Relaxed structures from a DFT study of these cases:
- MoCl5 adsorbed on a full inhibitor layer of butanoic acid (bound by nPrCOOH → C4H7O* + O* + ½ H2; 3.9 per nm²) on bare Mo(110)
- the reaction MoCl5 → MoCl4* + Cl* at a full inhibitor layer of butanoic acid (bound by nPrCOOH → C4H7O* + O* + ½ H2; 3.9 per nm²) on bare Mo(110)
- the reaction [O]* + MoCl5 → Cl* + [O]MoCl4 at a full inhibitor layer of butanoic acid (bound by nPrCOOH → C4H7O* + O* + ½ H2; 3.9 per nm²) on bare Mo(110)
- the reaction MoCl5 → MoCl4* + Cl* at a full inhibitor layer of butanoic acid (bound by nPrCOOH → C4H7O* + O* + ½ H2; 3.9 per nm²), less one molecule per cell, on bare Mo(110)

They can include metastable forms and reference structures, such as a clean host or a free molecule. Learned potentials proposed many of the starting structures, and made any amorphous part.

A slab (C24Cl5H42Mo89O12, net moment 1.7 μB), relaxed in r2SCAN+rVV10 with the first 44 atoms held:
172
Lattice="12.9631 0 0 -6.1003 11.8623 0 0 0 27.5" pbc="T T F"
Mo 6.482 0 6
Mo 9.15 0.539 6
Mo 11.819 1.078 6
Mo 1.525 1.618 6
Mo 4.194 2.157 6
Mo 6.863 2.696 6
Mo 9.532 3.235 6
Mo -0.762 3.774 6
Mo 1.906 4.314 6
Mo 4.575 4.853 6
Mo 7.244 5.392 6
Mo -3.05 5.931 6
Mo -0.381 6.47 6
Mo 2.288 7.01 6
Mo 4.957 7.549 6
Mo 7.625 8.088 6
Mo -2.669 8.627 6
Mo 0 9.166 6
Mo 2.669 9.706 6
Mo 5.338 10.245 6
Mo -4.957 10.784 6
Mo -2.288 11.323 6
Mo 0 0 8.223
Mo 2.669 0.539 8.223
Mo 5.338 1.078 8.223
Mo 8.007 1.618 8.223
Mo 10.676 2.157 8.223
Mo 0.381 2.696 8.223
Mo 3.05 3.235 8.223
Mo 5.719 3.774 8.223
Mo 8.388 4.314 8.223
Mo -1.906 4.853 8.223
Mo 0.763 5.392 8.223
Mo 3.431 5.931 8.223
Mo 6.1 6.47 8.223
Mo 8.769 7.01 8.223
Mo -1.525 7.549 8.223
Mo 1.144 8.088 8.223
Mo 3.813 8.627 8.223
Mo 6.482 9.166 8.223
Mo -3.813 9.706 8.223
Mo -1.144 10.245 8.223
Mo 1.525 10.784 8.223
Mo 4.194 11.323 8.223
Mo 9.108 0.547 10.416
Mo 4.191 2.144 10.379
Mo 9.521 3.261 10.424
Mo -3.03 5.93 10.441
Mo 2.332 6.97 10.409
Mo 2.675 9.646 10.419
Mo 5.322 10.304 10.448
Mo 0.377 11.831 10.443
Mo 11.796 1.112 10.474
Mo 1.539 1.624 10.473
Mo 6.845 2.686 10.466
Mo -0.747 3.766 10.466
Mo 1.892 4.308 10.454
Mo 4.593 4.831 10.475
Mo 7.276 5.423 10.493
Mo -0.369 6.491 10.462
Mo 5.003 7.561 10.475
Mo 7.639 8.114 10.488
Mo -2.653 8.618 10.494
Mo -0.012 9.159 10.466
Mo -4.964 10.792 10.505
Mo -2.283 11.318 10.478
Mo 2.567 0.549 12.61
Mo 5.238 1.1 12.633
Mo 7.986 1.625 12.593
Mo 10.61 2.119 12.617
Mo 5.711 3.783 12.585
Mo -1.912 4.866 12.628
Mo 0.816 5.416 12.603
Mo 3.835 8.614 12.567
Mo 1.56 10.777 12.59
Mo 4.114 11.284 12.644
Mo -0.007 0.206 12.747
Mo 3.112 3.202 12.675
Mo 8.366 4.304 12.665
Mo 3.406 5.957 12.658
Mo 6.188 6.526 12.7
Mo 8.848 7.098 12.739
Mo -1.512 7.531 12.727
Mo 1.16 8.064 12.698
Mo -3.729 9.699 12.688
Mo 0.383 2.806 12.751
Mo 6.431 9.227 12.763
Mo -1.105 10.274 12.771
O 11.301 0.653 13.825
O -1.281 3.297 13.808
O 6.807 4.91 13.798
O 4.67 2.64 13.885
O 2.811 7.505 13.856
O 4.804 9.794 13.855
C 6.933 0.235 14.073
O 9.473 5.446 14.133
C -4.506 11.171 14.135
C 2.323 4.52 14.158
C 7.257 7.93 14.231
O 7.179 10.667 14.242
O 0.967 4.225 14.287
C -2.384 6.277 14.282
O -0.502 11.743 14.296
O 8.561 8.37 14.359
O -1.138 8.904 14.402
C 0.221 8.908 14.358
H 8.106 2.021 14.609
C 7.587 1.109 15.102
H 3.058 0.468 15.201
H 5.694 6.888 15.243
H 3.957 5.331 15.304
H 3.138 11.601 15.327
C -3.908 11.676 15.423
C 2.92 5 15.454
C 6.633 7.412 15.494
H 1.95 9.49 15.458
C 0.881 9.348 15.639
H 6.827 1.604 15.717
C -1.952 6.39 15.708
H -0.948 6.809 15.707
H 10.146 2.057 15.754
H 2.352 5.871 15.803
C 8.691 0.46 15.948
H 0.903 1.474 15.87
H -1.488 4.288 15.859
H 0.452 10.314 15.925
H -3.463 10.808 15.935
H 7.289 6.668 15.96
H 5.825 9.363 15.976
H 3.591 3.107 16.23
H -2.604 7.116 16.217
C 1.208 0.532 16.344
H -5.798 11.789 16.435
C 9.654 1.473 16.537
C 2.905 3.905 16.529
C -1.949 5.061 16.477
H 1.076 7.399 16.548
C 6.289 8.525 16.499
H 1.899 3.479 16.574
Cl 6.94 4.164 16.723
H 9.984 4.755 16.672
H 2.109 11.753 16.748
C 0.703 8.391 16.823
H 7.226 8.888 16.935
H 10.433 0.973 17.116
H 4.414 7.662 17.142
H -0.359 8.285 17.051
H 9.136 2.16 17.203
H 2.765 1.316 17.648
H -0.132 5.458 17.588
C 5.358 8 17.581
C 1.812 0.786 17.718
H 4.269 4.968 17.828
C -1.178 5.201 17.782
H 2.508 9.039 17.84
C 3.3 4.472 17.883
C 1.443 8.911 18.048
H 5.806 7.162 18.118
H 2.568 5.207 18.231
H -4.103 11.706 18.239
H 1.141 1.383 18.338
H -1.196 4.265 18.342
H 5.129 8.778 18.312
H -1.611 5.973 18.421
H 1.044 9.877 18.366
H 3.375 3.685 18.636
Cl 8.365 6.219 18.763
Cl 6.44 1.895 18.93
H 1.347 8.218 18.885
Mo 7.379 4.067 18.959
Cl 9.3 3.261 19.809
Cl 5.856 4.823 20.413

A slab (C24Cl5H42Mo89O12, net moment 1.7 μB), relaxed in r2SCAN+rVV10 with the first 44 atoms held:
172
Lattice="12.9631 0 0 -6.1003 11.8623 0 0 0 27.5" pbc="T T F"
Mo 6.482 0 6
Mo 9.15 0.539 6
Mo 11.819 1.078 6
Mo 1.525 1.618 6
Mo 4.194 2.157 6
Mo 6.863 2.696 6
Mo 9.532 3.235 6
Mo -0.762 3.774 6
Mo 1.906 4.314 6
Mo 4.575 4.853 6
Mo 7.244 5.392 6
Mo -3.05 5.931 6
Mo -0.381 6.47 6
Mo 2.288 7.01 6
Mo 4.957 7.549 6
Mo 7.625 8.088 6
Mo -2.669 8.627 6
Mo 0 9.166 6
Mo 2.669 9.706 6
Mo 5.338 10.245 6
Mo -4.957 10.784 6
Mo -2.288 11.323 6
Mo 0 0 8.223
Mo 2.669 0.539 8.223
Mo 5.338 1.078 8.223
Mo 8.007 1.618 8.223
Mo 10.676 2.157 8.223
Mo 0.381 2.696 8.223
Mo 3.05 3.235 8.223
Mo 5.719 3.774 8.223
Mo 8.388 4.314 8.223
Mo -1.906 4.853 8.223
Mo 0.763 5.392 8.223
Mo 3.431 5.931 8.223
Mo 6.1 6.47 8.223
Mo 8.769 7.01 8.223
Mo -1.525 7.549 8.223
Mo 1.144 8.088 8.223
Mo 3.813 8.627 8.223
Mo 6.482 9.166 8.223
Mo -3.813 9.706 8.223
Mo -1.144 10.245 8.223
Mo 1.525 10.784 8.223
Mo 4.194 11.323 8.223
Mo 9.111 0.556 10.419
Mo 4.188 2.161 10.394
Mo 9.524 3.262 10.432
Mo 1.896 4.308 10.446
Mo -3.022 5.929 10.446
Mo 2.334 6.979 10.414
Mo 2.677 9.657 10.415
Mo 0.377 11.843 10.437
Mo 11.788 1.105 10.464
Mo 1.541 1.618 10.46
Mo 6.844 2.697 10.47
Mo -0.756 3.753 10.452
Mo 4.585 4.837 10.491
Mo 7.274 5.425 10.493
Mo -0.366 6.48 10.474
Mo 4.995 7.563 10.481
Mo 7.637 8.114 10.485
Mo -2.657 8.614 10.498
Mo -0.012 9.164 10.467
Mo 5.323 10.3 10.452
Mo -4.966 10.784 10.504
Mo -2.279 11.322 10.478
Mo 2.587 0.508 12.6
Mo 5.236 1.125 12.643
Mo 7.993 1.636 12.591
Mo 10.631 2.134 12.636
Mo 5.723 3.778 12.601
Mo 0.799 5.393 12.551
Mo 3.83 8.636 12.565
Mo 1.565 10.788 12.586
Mo -0.016 0.208 12.727
Mo 0.388 2.78 12.675
Mo 3.096 3.22 12.664
Mo 8.382 4.311 12.668
Mo -1.868 4.866 12.657
Mo 3.349 5.977 12.704
Mo 6.188 6.526 12.697
Mo 8.855 7.086 12.723
Mo -1.485 7.533 12.741
Mo 1.161 8.08 12.684
Mo -3.734 9.7 12.686
Mo -1.121 10.299 12.737
Mo 4.112 11.288 12.656
Mo 6.426 9.228 12.77
O 11.303 0.651 13.834
O -1.209 3.301 13.839
O 6.818 4.91 13.808
O 4.65 2.652 13.889
O 2.805 7.553 13.879
O 4.808 9.803 13.869
C 6.955 0.22 14.08
O 9.477 5.467 14.118
C -4.522 11.232 14.144
O 1.529 3.689 14.208
C 2.415 4.736 14.216
C 7.272 7.904 14.224
O 7.198 10.669 14.245
C -2.39 6.318 14.293
O 8.57 8.386 14.327
O -0.485 11.736 14.27
C 0.139 8.789 14.379
O -1.2 8.951 14.377
H 8.095 2.049 14.572
C 7.565 1.149 15.082
H 2.927 0.716 15.157
C 2.1 0.016 15.404
H 5.783 6.851 15.356
H 0.515 1.465 15.527
C 6.738 7.372 15.524
H 3.112 11.663 15.452
H 6.77 1.653 15.642
C 2.902 5.027 15.604
H 3.567 5.896 15.586
H 1.786 9.341 15.622
C 0.779 8.929 15.742
H 10.16 2.08 15.761
C -2.107 6.509 15.755
H 3.506 4.173 15.944
H 7.43 6.615 15.917
H -1.105 6.924 15.869
C 8.638 0.556 16.002
H -3.512 11.107 16.017
H 0.992 5.909 16.068
H -2.802 7.277 16.126
H 0.95 7.905 16.104
C 1.005 0.741 16.192
H -1.585 4.461 16.184
H 5.815 9.215 16.156
H 0.234 0.013 16.459
H 9.697 4.852 16.507
H -0.146 10.742 16.464
C 9.576 1.615 16.56
C -2.246 5.234 16.593
C 1.737 5.279 16.571
C 6.515 8.48 16.561
H 7.465 9.001 16.718
H 8.115 0.04 16.813
Cl 6.423 4.091 16.822
H 1.237 4.329 16.78
C -0.02 9.706 16.785
H -1.028 9.289 16.857
H 9.025 2.4 17.081
H 2.288 2.192 17.172
H 10.279 1.175 17.27
C 1.531 1.449 17.429
Cl 5.037 1.246 17.519
H 2.621 6.931 17.659
H 5.046 7.386 17.721
C 2.217 5.934 17.856
C 6.001 7.897 17.87
H 0.717 1.952 17.956
H 2.002 0.75 18.122
C -1.918 5.503 18.053
C 0.657 9.658 18.147
H 1.691 10.01 18.093
H -0.895 5.87 18.168
H 3.004 5.341 18.325
H 6.696 7.165 18.286
H -2.593 6.249 18.478
H 0.679 8.639 18.543
H 1.407 6.037 18.58
H 5.847 8.68 18.614
H -2.018 4.595 18.65
Mo 6.101 2.98 18.787
H 0.132 10.293 18.861
Cl 7.589 1.461 19.539
Cl 4.195 3.31 19.93
Cl 7.215 4.705 19.912

A slab (C24H42Mo88O12), relaxed in r2SCAN+rVV10 with the first 44 atoms held:
166
Lattice="12.9631 0 0 -6.1003 11.8623 0 0 0 27.5" pbc="T T F"
Mo 6.482 0 6
Mo 9.15 0.539 6
Mo 11.819 1.078 6
Mo 1.525 1.618 6
Mo 4.194 2.157 6
Mo 6.863 2.696 6
Mo 9.532 3.235 6
Mo -0.762 3.774 6
Mo 1.906 4.314 6
Mo 4.575 4.853 6
Mo 7.244 5.392 6
Mo -3.05 5.931 6
Mo -0.381 6.47 6
Mo 2.288 7.01 6
Mo 4.957 7.549 6
Mo 7.625 8.088 6
Mo -2.669 8.627 6
Mo 0 9.166 6
Mo 2.669 9.706 6
Mo 5.338 10.245 6
Mo -4.957 10.784 6
Mo -2.288 11.323 6
Mo 0 0 8.223
Mo 2.669 0.539 8.223
Mo 5.338 1.078 8.223
Mo 8.007 1.618 8.223
Mo 10.676 2.157 8.223
Mo 0.381 2.696 8.223
Mo 3.05 3.235 8.223
Mo 5.719 3.774 8.223
Mo 8.388 4.314 8.223
Mo -1.906 4.853 8.223
Mo 0.763 5.392 8.223
Mo 3.431 5.931 8.223
Mo 6.1 6.47 8.223
Mo 8.769 7.01 8.223
Mo -1.525 7.549 8.223
Mo 1.144 8.088 8.223
Mo 3.813 8.627 8.223
Mo 6.482 9.166 8.223
Mo -3.813 9.706 8.223
Mo -1.144 10.245 8.223
Mo 1.525 10.784 8.223
Mo 4.194 11.323 8.223
Mo 9.111 0.548 10.42
Mo 4.191 2.142 10.375
Mo 9.523 3.262 10.425
Mo -3.03 5.931 10.44
Mo 2.334 6.969 10.406
Mo 2.674 9.648 10.423
Mo 0.378 11.828 10.446
Mo 11.797 1.111 10.482
Mo 1.534 1.621 10.474
Mo 6.846 2.684 10.461
Mo -0.748 3.765 10.471
Mo 1.891 4.306 10.454
Mo 4.594 4.829 10.469
Mo 7.274 5.423 10.491
Mo -0.37 6.488 10.462
Mo 5.002 7.561 10.474
Mo 7.637 8.116 10.487
Mo -2.654 8.62 10.493
Mo -0.011 9.161 10.466
Mo 5.322 10.304 10.455
Mo -4.968 10.79 10.506
Mo -2.284 11.316 10.476
Mo 2.562 0.548 12.604
Mo 5.231 1.099 12.631
Mo 7.985 1.627 12.584
Mo 10.611 2.12 12.627
Mo 5.72 3.781 12.574
Mo -1.901 4.864 12.637
Mo 0.816 5.415 12.612
Mo 3.837 8.614 12.572
Mo 1.558 10.787 12.607
Mo 3.108 3.196 12.664
Mo 8.365 4.305 12.66
Mo 3.403 5.959 12.652
Mo 6.193 6.516 12.691
Mo 8.846 7.097 12.733
Mo -1.51 7.54 12.715
Mo 1.168 8.049 12.68
Mo -3.741 9.704 12.684
Mo 4.113 11.28 12.654
Mo -0.017 0.208 12.763
Mo 0.379 2.808 12.765
Mo 6.424 9.219 12.773
Mo -1.106 10.28 12.776
O -1.287 3.303 13.834
O 6.802 4.9 13.818
O 11.283 0.654 13.85
O 4.674 2.647 13.885
O 2.817 7.503 13.866
O 4.796 9.787 13.877
C 6.916 0.265 14.084
C 2.34 4.513 14.15
O 9.463 5.462 14.131
C -4.508 11.166 14.141
C 7.25 7.894 14.234
O 7.173 10.661 14.249
O 0.98 4.237 14.312
C -2.376 6.289 14.258
O 8.555 8.363 14.349
C 0.258 8.953 14.316
O -0.517 11.761 14.312
O -1.105 8.906 14.397
H 8.073 2.075 14.586
C 7.521 1.199 15.096
H 3.07 0.401 15.249
H 4.053 5.217 15.223
C 3.009 4.941 15.432
H 5.735 6.881 15.365
H 1.988 9.598 15.375
C -3.923 11.643 15.447
C 6.7 7.38 15.539
H 3.126 11.807 15.487
H 6.718 1.722 15.63
C 0.941 9.367 15.594
C -1.966 6.437 15.691
H -0.935 6.787 15.699
H 2.516 5.838 15.829
H 0.943 1.49 15.864
H 7.381 6.617 15.939
C 8.57 0.618 16.049
H 9.969 2.266 15.965
H 3.436 2.928 16.049
H -1.562 4.347 15.985
H 0.464 10.278 15.972
H -3.531 10.756 15.969
H -2.571 7.237 16.143
H 5.791 9.235 16.141
C 1.193 0.534 16.34
H 1.18 7.331 16.253
H -5.84 11.829 16.397
C 3.002 3.83 16.487
C -2.076 5.153 16.516
H 9.838 4.858 16.598
C 6.485 8.502 16.561
C 9.399 1.707 16.712
H 1.963 3.602 16.742
C 0.902 8.296 16.689
H 7.436 9.022 16.716
H 8.059 0.008 16.799
H -0.117 8.197 17.069
H 8.766 2.416 17.255
H 10.113 1.28 17.419
H 4.831 4.423 17.482
H 2.877 8.739 17.456
C 1.758 0.76 17.735
H 2.724 1.269 17.694
C 3.781 4.241 17.727
H 5.014 7.414 17.725
H -0.401 5.574 17.825
C 1.854 8.642 17.826
C -1.465 5.336 17.898
C 5.956 7.948 17.876
H 3.377 5.16 18.16
H 1.086 1.368 18.343
H 6.664 7.246 18.324
H 1.58 9.591 18.294
H -4.192 11.671 18.252
H -1.95 6.15 18.444
H 3.747 3.467 18.496
H -1.563 4.428 18.496
H 1.845 7.874 18.602
H 5.773 8.747 18.598

A slab (C24Cl5H42Mo89O12, net moment 0.9 μB), relaxed in r2SCAN+rVV10 with the first 44 atoms held:
172
Lattice="12.9631 0 0 -6.1003 11.8623 0 0 0 27.5" pbc="T T F"
Mo 6.482 0 6
Mo 9.15 0.539 6
Mo 11.819 1.078 6
Mo 1.525 1.618 6
Mo 4.194 2.157 6
Mo 6.863 2.696 6
Mo 9.532 3.235 6
Mo -0.762 3.774 6
Mo 1.906 4.314 6
Mo 4.575 4.853 6
Mo 7.244 5.392 6
Mo -3.05 5.931 6
Mo -0.381 6.47 6
Mo 2.288 7.01 6
Mo 4.957 7.549 6
Mo 7.625 8.088 6
Mo -2.669 8.627 6
Mo 0 9.166 6
Mo 2.669 9.706 6
Mo 5.338 10.245 6
Mo -4.957 10.784 6
Mo -2.288 11.323 6
Mo 0 0 8.223
Mo 2.669 0.539 8.223
Mo 5.338 1.078 8.223
Mo 8.007 1.618 8.223
Mo 10.676 2.157 8.223
Mo 0.381 2.696 8.223
Mo 3.05 3.235 8.223
Mo 5.719 3.774 8.223
Mo 8.388 4.314 8.223
Mo -1.906 4.853 8.223
Mo 0.763 5.392 8.223
Mo 3.431 5.931 8.223
Mo 6.1 6.47 8.223
Mo 8.769 7.01 8.223
Mo -1.525 7.549 8.223
Mo 1.144 8.088 8.223
Mo 3.813 8.627 8.223
Mo 6.482 9.166 8.223
Mo -3.813 9.706 8.223
Mo -1.144 10.245 8.223
Mo 1.525 10.784 8.223
Mo 4.194 11.323 8.223
Mo 9.136 0.576 10.428
Mo 11.807 1.109 10.439
Mo -0.733 3.752 10.414
Mo 9.915 5.909 10.447
Mo -0.399 6.469 10.414
Mo 2.286 6.973 10.445
Mo 2.685 9.655 10.406
Mo 5.329 10.303 10.444
Mo 0.373 11.841 10.418
Mo 1.561 1.616 10.459
Mo 4.211 2.16 10.453
Mo 6.867 2.708 10.475
Mo 9.521 3.267 10.488
Mo 1.91 4.291 10.457
Mo 4.573 4.834 10.465
Mo 7.251 5.44 10.47
Mo 4.977 7.563 10.488
Mo 7.644 8.123 10.462
Mo -2.674 8.606 10.462
Mo -0.007 9.139 10.459
Mo -4.956 10.779 10.508
Mo -2.276 11.299 10.489
Mo 1.542 10.816 12.537
Mo 2.595 0.468 12.551
Mo 7.906 1.533 12.607
Mo 5.746 3.837 12.636
Mo 0.714 5.444 12.589
Mo 6.06 6.508 12.599
Mo 3.793 8.616 12.569
Mo 4.126 11.299 12.641
Mo -0.058 0.242 12.713
Mo 5.343 1.153 12.721
Mo 10.679 2.159 12.702
Mo 0.415 2.743 12.682
Mo 3.114 3.271 12.724
Mo 8.35 4.25 12.718
Mo -1.816 4.852 12.72
Mo 3.385 5.938 12.664
Mo 8.774 6.878 12.733
Mo -1.524 7.456 12.676
Mo 1.046 8.139 12.723
Mo 6.437 9.276 12.706
Mo -3.646 9.533 12.742
Mo -1.104 10.306 12.722
O 2.684 7.498 13.803
O 4.8 9.775 13.819
O 11.32 0.631 13.868
O 4.674 2.684 13.906
O -1.076 3.31 13.886
C -4.5 11.052 14.004
C 7.215 7.884 14.086
O 1.703 3.282 14.23
C 1.927 4.674 14.219
O -1.766 8.939 14.22
O 7.156 10.681 14.18
C 0.75 11.764 14.248
O 8.819 5.53 14.313
C -2.793 5.803 14.307
O 8.525 8.257 14.297
C -0.416 8.668 14.265
O -0.646 11.65 14.304
Cl 8.964 2.618 14.524
H 2.941 0.732 14.769
H 5.605 6.678 14.851
H 3.411 11.8 14.972
C 6.502 7.233 15.235
C -3.866 11.8 15.156
H 2.757 10.242 15.412
H 0.57 1.255 15.519
C 7.47 0.02 15.627
C 2.241 5.097 15.635
C -2.368 6.319 15.645
H -1.335 6.658 15.604
H 1.122 9.199 15.643
H 2.541 6.143 15.682
H 7.134 6.477 15.708
C 0.166 8.669 15.669
H -3.179 11.136 15.698
C 2.773 11.298 15.708
H 5.917 9.244 15.823
H -2.999 7.181 15.895
H 0.43 7.637 15.934
H 7.464 1.054 15.981
O 6.232 4.052 15.975
H 3.077 4.492 16.014
C 1.23 0.597 16.098
H 0.197 5.512 16.132
H 3.875 7.918 16.135
H 0.637 3.837 16.329
C 5.999 8.258 16.282
H 0.699 11.364 16.316
C 0.992 4.857 16.5
H -1.027 10.28 16.472
H -5.514 11.672 16.502
H -1.848 4.426 16.553
H 9.426 4.875 16.73
C -2.52 5.267 16.748
H 2.54 2.168 16.824
H -1.659 8.685 16.815
C -0.736 9.264 16.753
C 4.664 7.86 16.891
H 4.428 10.958 17.041
H 6.77 8.315 17.054
C 3.451 11.444 17.06
C 1.901 1.374 17.216
H 9.693 0.631 17.313
H 4.692 6.845 17.291
Mo 6.335 3.75 17.616
H 4.395 8.529 17.71
H 2.533 0.727 17.826
Cl 5.399 1.599 17.782
H 1.156 1.83 17.871
H 2.86 10.99 17.86
C 1.233 5.078 17.982
Cl 8.366 2.756 18.145
C -2.241 5.899 18.102
H -1.247 6.351 18.133
C -0.033 9.268 18.102
H 0.876 9.872 18.075
H 1.63 6.077 18.185
H -2.973 6.68 18.317
H 1.954 4.358 18.363
Cl 7.298 5.753 18.385
H 0.249 8.256 18.403
H 0.309 4.955 18.546
Cl 4.445 4.467 18.738
H -2.31 5.159 18.901
H -0.68 9.681 18.876

A slab (C24ClH42Mo88O11), relaxed in r2SCAN+rVV10 with the first 44 atoms held:
166
Lattice="12.9631 0 0 -6.1003 11.8623 0 0 0 27.5" pbc="T T F"
Mo 6.482 0 6
Mo 9.15 0.539 6
Mo 11.819 1.078 6
Mo 1.525 1.618 6
Mo 4.194 2.157 6
Mo 6.863 2.696 6
Mo 9.532 3.235 6
Mo -0.762 3.774 6
Mo 1.906 4.314 6
Mo 4.575 4.853 6
Mo 7.244 5.392 6
Mo -3.05 5.931 6
Mo -0.381 6.47 6
Mo 2.288 7.01 6
Mo 4.957 7.549 6
Mo 7.625 8.088 6
Mo -2.669 8.627 6
Mo 0 9.166 6
Mo 2.669 9.706 6
Mo 5.338 10.245 6
Mo -4.957 10.784 6
Mo -2.288 11.323 6
Mo 0 0 8.223
Mo 2.669 0.539 8.223
Mo 5.338 1.078 8.223
Mo 8.007 1.618 8.223
Mo 10.676 2.157 8.223
Mo 0.381 2.696 8.223
Mo 3.05 3.235 8.223
Mo 5.719 3.774 8.223
Mo 8.388 4.314 8.223
Mo -1.906 4.853 8.223
Mo 0.763 5.392 8.223
Mo 3.431 5.931 8.223
Mo 6.1 6.47 8.223
Mo 8.769 7.01 8.223
Mo -1.525 7.549 8.223
Mo 1.144 8.088 8.223
Mo 3.813 8.627 8.223
Mo 6.482 9.166 8.223
Mo -3.813 9.706 8.223
Mo -1.144 10.245 8.223
Mo 1.525 10.784 8.223
Mo 4.194 11.323 8.223
Mo 9.13 0.572 10.427
Mo 4.2 2.159 10.447
Mo 7.249 5.434 10.446
Mo -3.03 5.922 10.439
Mo -0.389 6.479 10.418
Mo 2.291 6.983 10.449
Mo 2.686 9.662 10.413
Mo 0.377 11.842 10.421
Mo 11.804 1.104 10.45
Mo 1.544 1.62 10.467
Mo 6.851 2.696 10.463
Mo 9.513 3.269 10.473
Mo -0.755 3.754 10.45
Mo 1.903 4.294 10.462
Mo 4.571 4.834 10.46
Mo 4.986 7.565 10.484
Mo 7.65 8.127 10.469
Mo -2.666 8.607 10.464
Mo 0.002 9.152 10.459
Mo 5.334 10.3 10.456
Mo -4.959 10.776 10.519
Mo -2.283 11.299 10.483
Mo 2.595 0.465 12.553
Mo 7.91 1.542 12.599
Mo 5.752 3.84 12.597
Mo 8.397 4.269 12.632
Mo 0.774 5.416 12.592
Mo 6.097 6.482 12.6
Mo 3.808 8.62 12.576
Mo 1.564 10.844 12.593
Mo -0.068 0.238 12.743
Mo 5.313 1.166 12.716
Mo 10.678 2.129 12.703
Mo 0.429 2.745 12.715
Mo 3.101 3.264 12.725
Mo -1.778 4.841 12.672
Mo 3.414 5.951 12.66
Mo 8.73 6.923 12.661
Mo 1.081 8.134 12.701
Mo -1.09 10.327 12.69
Mo 4.12 11.281 12.655
Mo -1.515 7.462 12.758
Mo 6.445 9.251 12.76
Mo -3.62 9.51 12.768
O 2.712 7.504 13.819
O 11.294 0.612 13.901
O 4.716 2.736 13.925
O -1.116 3.296 13.891
O 4.795 9.773 13.861
C -4.485 11.022 14.003
O 9.423 5.507 14.062
C 7.241 7.835 14.13
C 1.998 4.695 14.238
C -0.41 8.741 14.238
O -1.762 9.032 14.241
O 7.167 10.692 14.224
C 6.872 0.01 14.277
O 1.714 3.314 14.283
C -2.307 6.188 14.283
O 8.56 8.207 14.328
O -0.627 11.657 14.279
Cl 8.923 2.682 14.515
H 3.014 0.694 14.678
H 5.81 6.427 14.951
C -3.775 11.763 15.112
H 9.451 0.223 15.303
C 6.632 7.101 15.297
H 1.137 9.433 15.529
H 0.735 1.256 15.635
C 2.55 5.102 15.589
H 2.917 6.13 15.566
C 0.249 8.798 15.607
H -3.05 11.093 15.592
C 7.321 0.308 15.699
H 7.393 6.442 15.737
H 3.4 4.447 15.831
C -2.067 6.288 15.755
H 0.641 7.801 15.844
H 7.191 1.372 15.93
H -1.058 6.67 15.913
H 5.263 8.65 15.897
H 2.705 10.636 16.011
C 1.433 0.581 16.142
H -2.76 7.054 16.134
C 2.639 11.73 16.05
H -1.583 4.231 16.175
H 9.69 4.629 16.412
H 0.653 5.634 16.446
C 6.046 8.042 16.355
H 0.514 11.652 16.355
H -0.974 10.309 16.528
C -2.256 5.001 16.56
H -5.278 11.675 16.625
H 2.843 2.132 16.677
H 1.079 3.951 16.661
C 1.486 4.965 16.684
H 6.837 8.735 16.662
H -1.527 8.682 16.828
C -0.629 9.297 16.752
C 2.261 1.346 17.164
H 4.741 6.56 17.245
C 9.173 0.37 17.42
H 9.2 1.463 17.438
C 5.511 7.272 17.552
H 10.17 0.006 17.672
H 2.961 0.683 17.68
H 1.626 1.814 17.919
C -2.007 5.248 18.042
H 6.303 6.707 18.048
H 1.052 9.86 18.006
C 2.046 5.286 18.061
H 2.416 6.313 18.109
C 0.138 9.263 18.066
H 8.485 0.044 18.205
H -1 5.638 18.213
H 2.881 4.624 18.306
H 5.067 7.946 18.288
H 0.43 8.24 18.319
H -2.714 5.98 18.443
H -2.111 4.33 18.622
H 1.289 5.166 18.839
H -0.463 9.65 18.89
